Relaxed surfaces of Zr2Be3O7 (P-421m)

Miller indices refer to the conventional cell with roughly a = 7.0 Å, c = 4.5 Å. A slab's termination, or an adsorbate's site, needn't be the most stable one. Unless it was free, the lattice is the bulk crystal's, which may come from another functional.

A (101) slab (18 Be, 42 O and 12 Zr atoms), relaxed in r2SCAN:
72
Lattice="6.9441 0 0 0 8.314 0 0 0 26.7881" pbc="T T F"
O 6.731 6.036 7.44
Be 0.942 5.075 7.556
O 2.277 5.808 7.808
O 1.062 1.423 8.057
Zr 1.041 7.594 8.281
O 0.693 4.005 8.629
Be 0.264 2.542 8.783
Be 2.304 1.46 9
O 6.124 7.839 9.042
O 2.729 0.034 9.179
O 4.446 4.093 9.176
Zr 5.825 5.703 9.35
Zr 2.532 4.754 9.614
O 6.365 2.182 10.011
O 0.987 6.301 10.036
O 2.513 2.528 10.108
Be 5.961 0.593 10.19
O 4.107 6.469 10.235
Be 3.494 7.949 10.517
O 4.582 0.714 10.997
Zr 4.614 2.812 11.072
O 0.054 0.166 11.323
O 5.811 4.896 11.33
Be 1.019 7.219 11.363
O 3.37 4.569 11.573
Be 4.442 5.706 11.644
O 2.431 7.878 11.745
Zr 1.15 1.9 11.901
O 1.025 3.887 12.104
Be 6.93 5.023 12.52
O 5.99 2.185 12.72
Be 2.463 4.049 12.739
O 0.552 6.522 12.72
O 2.953 2.486 12.772
O 4.459 6.511 13.023
Zr 5.807 8.266 13.116
Zr 2.335 7.203 13.672
O 0.987 0.644 13.765
Be 5.935 3.106 14.049
O 6.425 4.669 14.016
O 4.024 0.633 14.068
O 2.518 4.971 14.068
Be 3.458 2.133 14.268
O 4.497 3.269 14.685
Zr 4.622 5.255 14.887
O 5.903 7.591 15.043
Be 0.97 1.45 15.144
O 6.842 2.586 15.215
Be 4.492 8.25 15.425
O 2.338 2.259 15.458
O 3.526 6.99 15.465
Zr 1.142 4.343 15.716
O 1.11 6.442 15.791
Be 0.021 7.521 16.271
O 0.635 0.687 16.553
Be 2.489 6.563 16.598
O 5.985 4.627 16.68
O 4.459 0.854 16.752
O 2.893 4.973 16.777
Zr 6.004 2.402 17.174
Zr 2.353 1.453 17.438
O 0.974 3.063 17.612
O 6.201 7.122 17.609
O 2.652 7.631 17.746
Be 5.776 5.696 17.788
Be 3.737 4.614 18.005
O 4.165 3.151 18.159
Zr 4.513 7.876 18.507
O 4.534 5.732 18.731
O 5.749 1.348 18.981
Be 4.414 2.081 19.232
O 3.259 1.12 19.348

A (111) slab (24 Be, 56 O and 16 Zr atoms), relaxed in r2SCAN with the first 37 atoms held:
96
Lattice="8.314 0 0 2.5139 7.9248 0 0 0 28.5426" pbc="T T F"
O 5.87 5.67 11.859
O 4.279 7.843 11.859
Be 9.381 3.823 12.067
O 6.116 1.434 12.357
Zr 8.369 1.057 12.62
Be 3.286 2.405 12.567
O 4.352 3.61 12.646
Zr 6.438 3.695 12.62
Be 8.7 6.367 12.567
O 10.171 7.019 12.646
O 1.815 2.821 13.075
O 8.652 4.84 13.075
Be 5.193 0.758 13.482
O 3.643 1.174 13.542
O 3.808 5.83 13.545
O 7.634 7.08 13.542
Zr 5.548 7.103 13.628
Be 4.279 4.418 14.032
Be 2.605 6.706 14.032
O 7.707 2.598 14.192
O 0.82 0.176 14.351
O 5.829 4.691 14.351
Zr 9.417 3.85 14.746
O 5.664 1.103 14.935
O 3.356 3.83 15.205
O 10.079 6.003 15.205
Be 6.867 1.983 15.413
O 6.116 7.519 15.703
Be 0.772 0.565 15.913
Be 6.186 4.528 15.913
O 1.838 1.77 15.992
Zr 3.924 1.855 15.966
O 7.657 5.179 15.992
Zr 8.369 7.142 15.966
O 7.616 0.981 16.421
O 6.138 3 16.421
Be 5.193 6.843 16.828
O 4.67 6.46 7.694
O 2.35 4.762 8.108
Zr 6.121 7.522 8.341
O 4.2 1.69 8.539
Be 3.594 5.673 8.527
O 8.294 7.455 8.539
O 8.833 3.423 9.149
O 1.864 0.863 9.247
O 6.801 5.478 9.247
Zr 2.626 3.012 9.272
Zr 9.079 5.554 9.272
Be 0.48 0.225 9.489
Be 5.774 4.352 9.489
O 4.281 4.619 9.669
O 2.797 6.646 9.669
Zr 5.589 1.048 10.1
O 7.681 1.046 10.102
Be 7.809 2.673 10.067
O 6.22 3.042 10.102
O 6.361 7.698 10.374
Be 2.611 0.673 10.724
Be 6.845 6.247 10.724
O 1.989 4.498 10.937
O 3.256 2.071 11.012
O 8.373 6.44 11.012
Zr 3.608 5.683 11.413
O 8.172 2.938 11.595
O 1.301 3.995 16.879
O 5.114 5.232 16.874
O 3.633 7.255 16.874
Zr 3.037 5.265 16.973
Be 1.801 2.612 17.369
Be 8.448 4.889 17.369
O 5.141 0.72 17.517
O 3.355 2.953 17.7
O 9.243 6.268 17.7
Zr 6.814 1.945 18.113
O 5.629 7.162 18.246
O 0.827 2.075 18.571
O 7.642 4.124 18.571
Be 4.278 0.089 18.857
Zr 1.495 0.149 19.211
Zr 6.008 5.342 19.211
O 3.743 5.782 19.181
Be 3.719 2.588 19.299
Be 9.005 6.725 19.299
O 7.253 0.278 19.408
O 5.358 2.867 19.408
O 3.3 1.111 19.592
O 7.471 6.772 19.592
Zr 9.005 3.549 20.136
Be 2.752 5.057 20.082
O 2.711 3.52 20.219
O 9.589 5.482 20.219
Be 7.807 0.897 20.735
Be 6.116 3.208 20.735
O 0.898 0.433 21.023
O 7.459 2.416 20.956
O 6.098 4.688 21.023

A (201) slab (24 Be, 56 O and 16 Zr atoms), relaxed in r2SCAN:
96
Lattice="6.9441 0 0 0 11.4814 0 0 0 26.4075" pbc="T T F"
O 6.056 0.744 7.649
O 6.654 3.794 7.962
Be 5.912 2.241 8.229
O 3.421 6.425 8.159
O 5.791 6.691 8.208
Be 4.502 7.502 8.252
O 4.363 2.791 8.467
Zr 4.791 4.849 8.624
O 0.612 8.855 8.635
Zr 6.042 10.631 8.688
O 4.338 8.921 8.93
Be 0.053 7.31 9.019
Be 3.519 1.646 9.099
O 1.031 6.021 9.247
O 3.955 0.148 9.265
O 1.059 11.293 9.252
Zr 0.957 4.056 9.527
Be 2.531 6.353 9.465
Zr 2.241 9.699 9.527
O 6.61 2.127 9.765
Be 0.932 1.167 10.015
O 2.259 2.13 9.956
O 3.101 4.928 10.073
O 5.955 4.644 10.364
O 2.545 7.722 10.534
O 6.437 7.53 10.598
O 5.823 10.578 10.735
Be 4.414 11.34 10.776
Be 5.958 6.06 11.177
O 3.481 10.159 11.248
Zr 4.633 8.372 11.304
O 0.693 0.923 11.624
Zr 5.851 2.694 11.579
Be 3.504 5.165 11.643
O 1.097 9.739 11.649
O 4.378 1.12 11.811
O 0.948 3.53 11.803
O 4.541 6.389 11.795
Be 0.002 10.941 11.834
O 4.115 3.722 12.097
Zr 2.369 1.897 12.192
Zr 1.154 7.716 12.207
O 6.874 5.919 12.427
Be 2.471 10.084 12.448
Be 0.976 4.797 12.749
O 2.344 5.656 12.721
O 5.986 8.351 13.033
O 2.846 8.654 13.087
O 6.318 11.09 13.32
O 2.513 11.394 13.374
O 5.816 2.607 13.686
Be 4.448 3.466 13.658
O 3.402 2.344 13.981
Be 5.943 9.66 13.96
Zr 4.626 0.547 14.201
Zr 5.842 6.367 14.215
O 0.643 4.541 14.31
O 1.069 1.875 14.612
O 4.421 4.733 14.605
O 0.906 7.143 14.597
Be 3.474 8.803 14.573
Be 0.032 3.098 14.764
Zr 2.379 5.569 14.828
O 4.165 7.34 14.784
O 4.569 10.006 14.758
Zr 1.161 11.372 15.103
Be 2.486 2.203 15.231
O 0.009 9.585 15.159
Be 0.942 8.404 15.631
O 2.351 9.167 15.672
O 2.965 0.733 15.809
O 6.017 0.541 15.874
O 2.483 3.62 16.043
O 6.573 3.335 16.334
Be 4.404 7.096 16.392
O 5.731 6.134 16.451
O 3.138 6.136 16.642
Be 6.003 1.91 16.942
Zr 4.429 4.207 16.88
Zr 5.714 10.045 16.88
O 0.483 8.115 17.142
O 4.503 2.242 17.161
O 4.531 8.451 17.155
Be 0.047 6.617 17.308
Be 3.525 0.953 17.389
O 0.866 10.824 17.478
Zr 2.57 9.114 17.72
Zr 1.319 3.415 17.783
O 4.084 10.89 17.772
O 0.891 5.472 17.941
Be 1.03 0.761 18.155
O 2.319 1.572 18.199
O 6.893 1.838 18.249
Be 2.44 6.023 18.178
O 3.182 4.47 18.446
O 2.584 7.519 18.758

A (211) slab (24 Be, 56 O and 16 Zr atoms), relaxed in r2SCAN with the first 41 atoms held:
96
Lattice="8.314 0 0 3.2861 10.322 0 0 0 25.0993" pbc="T T F"
O 2.764 3.901 10.617
Be 1.379 0.473 10.838
O 4.194 9.301 10.835
O 9.016 5.578 10.854
Zr 2.955 6.02 10.981
O 2.929 0.318 11.228
O 8.02 8.118 11.237
Zr 6.517 1.241 11.329
Zr 5.935 8.123 11.326
Be 3.967 3.224 11.355
Be 6.186 4.727 11.368
Be 2.991 8.631 11.579
Be 8.093 6.582 11.7
O 0.456 1.409 11.757
Zr 9.338 3.524 11.836
O 7.252 3.613 11.834
O 6.543 6.208 11.891
O 4.715 4.498 11.983
O 3.72 7.414 12.333
O 10.465 9.675 12.462
O 3.238 2.588 12.638
Be 3.286 0.979 12.653
O 4.757 0.388 12.939
O 2.293 5.071 12.968
O 8.564 6.726 13.186
O 6.708 1.804 13.403
Be 7.179 3.298 13.407
O 6.502 8.403 13.423
Zr 8.755 8.845 13.55
O 2.22 0.621 13.806
O 8.73 3.143 13.797
Zr 8.448 0.627 13.895
Zr 4.003 4.067 13.898
Be 9.767 6.049 13.924
Be 3.672 7.552 13.937
Be 5.505 1.134 14.148
O 6.256 4.234 14.326
Be 5.579 9.407 14.269
Zr 6.824 6.349 14.405
O 4.738 6.438 14.402
O 4.029 9.033 14.46
O 3.685 7.264 7.423
Be 3.447 5.817 7.738
O 5.163 1.091 7.946
O 4.642 4.82 7.886
O 6.748 6.38 7.969
O 10.823 9.838 8.072
Be 7.157 7.802 8.368
O 3.291 2.628 8.512
O 2.179 5.324 8.516
Zr 5.294 3.051 8.606
Be 6.438 0.396 8.66
Zr 3.832 8.656 8.715
Be 5.57 5.754 8.831
O 8.605 7.603 8.81
Zr 8.405 5.522 8.888
O 6.22 8.929 8.935
Be 2.29 3.75 9.034
Be 8.652 1.972 9.094
O 9.027 3.449 9.129
Zr 3.556 0.67 9.268
O 1.438 0.899 9.266
O 7.139 1.772 9.376
O 6.404 4.621 9.683
O 4.714 6.728 9.934
Be 9.073 8.477 10.044
O 8.991 10.109 10.031
O 10.561 7.879 10.352
O 4.85 2.242 10.517
O 10.527 7.336 14.534
O 9.676 10.258 14.9
O 4.729 2.25 15.009
O 8.945 5.469 15.142
Be 9.161 3.881 15.199
O 2.379 3.423 15.298
O 8.047 7.987 15.497
O 0.687 0.927 16.026
O 5.847 9.403 15.984
Zr 3.022 1.438 16.072
Be 4.776 6.074 16.084
O 4.281 4.577 16.222
O 8.123 3.425 16.332
Zr 6.086 3.583 16.301
O 6.368 5.835 16.338
Be 7.321 9.119 16.256
Zr 9.883 6.85 16.466
Be 6.112 0.153 16.582
Zr 3.838 9.095 16.557
Be 8.046 1.962 16.672
O 4.563 0.107 16.76
Be 2.837 4.03 16.824
O 3.835 7.187 16.753
O 6.609 1.642 17.026
O 10.26 9.073 17.121
O 2.012 5.279 17.392
O 3.033 2.57 17.555

A (001) slab (36 Be, 84 O and 24 Zr atoms), relaxed in r2SCAN with the first 60 atoms held:
144
Lattice="6.9441 0 0 0 13.8883 0 0 0 28.7151" pbc="T T F"
Be 4.474 1.002 11.788
Be 2.47 5.942 11.788
Be 4.474 7.946 11.788
Be 2.47 12.886 11.788
Be 0 0 12.072
Be 3.472 3.472 12.072
Be 0 6.944 12.072
Be 3.472 10.416 12.072
Be 1.002 2.47 12.356
Be 5.942 4.474 12.356
Be 1.002 9.414 12.356
Be 5.942 11.418 12.356
O 0 3.472 13.021
O 0 10.416 13.021
O 0.609 1.094 13.085
O 2.378 2.863 13.085
O 4.566 4.081 13.085
O 6.335 5.85 13.085
O 0.609 8.038 13.085
O 2.378 9.807 13.085
O 4.566 11.026 13.085
O 6.335 12.794 13.085
O 4.424 0.952 13.391
O 2.52 5.992 13.391
O 4.424 7.896 13.391
O 2.52 12.936 13.391
Zr 2.316 1.156 14.285
Zr 4.628 5.788 14.285
Zr 2.316 8.1 14.285
Zr 4.628 12.732 14.285
Zr 5.788 2.316 14.43
Zr 1.156 4.628 14.43
Zr 5.788 9.26 14.43
Zr 1.156 11.572 14.43
O 0.952 2.52 15.324
O 5.992 4.424 15.324
O 0.952 9.464 15.324
O 5.992 11.368 15.324
O 5.85 0.609 15.63
O 4.081 2.378 15.63
O 2.863 4.566 15.63
O 1.094 6.335 15.63
O 5.85 7.553 15.63
O 4.081 9.322 15.63
O 2.863 11.51 15.63
O 1.094 13.279 15.63
O 3.472 0 15.694
O 3.472 6.944 15.694
Be 4.474 1.002 16.359
Be 2.47 5.942 16.359
Be 4.474 7.946 16.359
Be 2.47 12.886 16.359
Be 0 0 16.643
Be 3.472 3.472 16.643
Be 0 6.944 16.643
Be 3.472 10.416 16.643
Be 1.002 2.47 16.927
Be 5.942 4.474 16.927
Be 1.002 9.414 16.927
Be 5.942 11.418 16.927
Be 0.772 2.782 7.822
O 6.23 2.871 7.858
Be 5.407 4.129 7.925
Be 0.926 9.359 8.025
Be 6.058 11.711 8.036
Be 3.803 10.24 8.143
O 4.548 11.572 8.114
O 1.465 1.458 8.152
O 5.896 5.576 8.273
O 2.293 9.995 8.314
O 6.804 10.389 8.284
Be 1.171 13.836 8.341
O 1.508 3.98 8.467
O 6.784 12.984 8.484
O 4.421 8.864 8.619
O 0.683 7.965 8.656
O 4.142 3.833 8.754
O 2.776 6.471 8.783
O 2.355 12.952 8.777
O 4.297 1.161 8.914
Zr 0.823 5.779 9.164
Zr 2.701 2.498 9.541
Zr 4.272 13.155 9.595
Zr 2.622 8.329 9.697
Zr 5.906 2.349 9.935
Zr 4.405 5.576 9.851
Zr 1.162 11.627 9.892
Zr 5.902 9.311 9.964
O 0.956 2.374 10.719
O 5.963 4.431 10.706
O 1.08 9.505 10.735
O 5.982 11.263 10.688
O 5.827 0.576 11.017
O 2.943 4.549 10.997
O 1.108 6.373 11.05
O 5.846 7.528 11.01
O 2.981 11.552 10.973
O 4.189 2.441 11.134
O 4.075 9.302 11.102
O 3.344 0.124 11.168
O 3.487 6.955 11.151
O 1.005 13.021 11.236
O 6.816 3.348 17.547
O 4.477 4.34 17.479
O 0.717 1.031 17.581
O 0.603 8.059 17.613
O 0.015 10.405 17.564
O 2.355 2.896 17.699
O 6.453 5.808 17.742
O 2.374 9.833 17.706
O 4.58 10.987 17.665
O 6.416 12.811 17.718
O 4.428 1.098 17.996
O 2.51 6.098 18.028
O 4.553 7.856 17.98
O 2.491 12.929 18.009
Zr 2.434 1.123 18.78
Zr 4.634 5.733 18.823
Zr 2.43 8.05 18.751
Zr 0.933 11.785 18.865
Zr 6.094 9.031 19.018
Zr 0.799 4.205 19.12
Zr 6.173 0.974 19.174
Zr 4.295 11.582 19.551
O 0.825 2.311 19.801
O 5.827 4.408 19.938
O 6.248 10.89 19.932
O 0.67 13.527 19.961
O 0.949 8.497 20.096
O 4.155 9.395 20.06
O 3.312 4.377 20.231
O 4.98 13.38 20.248
Be 4.643 3.525 20.374
O 3.332 6.971 20.432
O 5.765 7.366 20.401
O 2.424 11.784 20.442
O 4.937 2.014 20.563
O 1.076 5.788 20.601
Be 0.331 7.12 20.572
Be 2.586 5.65 20.679
Be 4.398 8.002 20.69
Be 1.934 13.231 20.79
O 2.758 0.601 20.857
Be 4.244 0.69 20.893
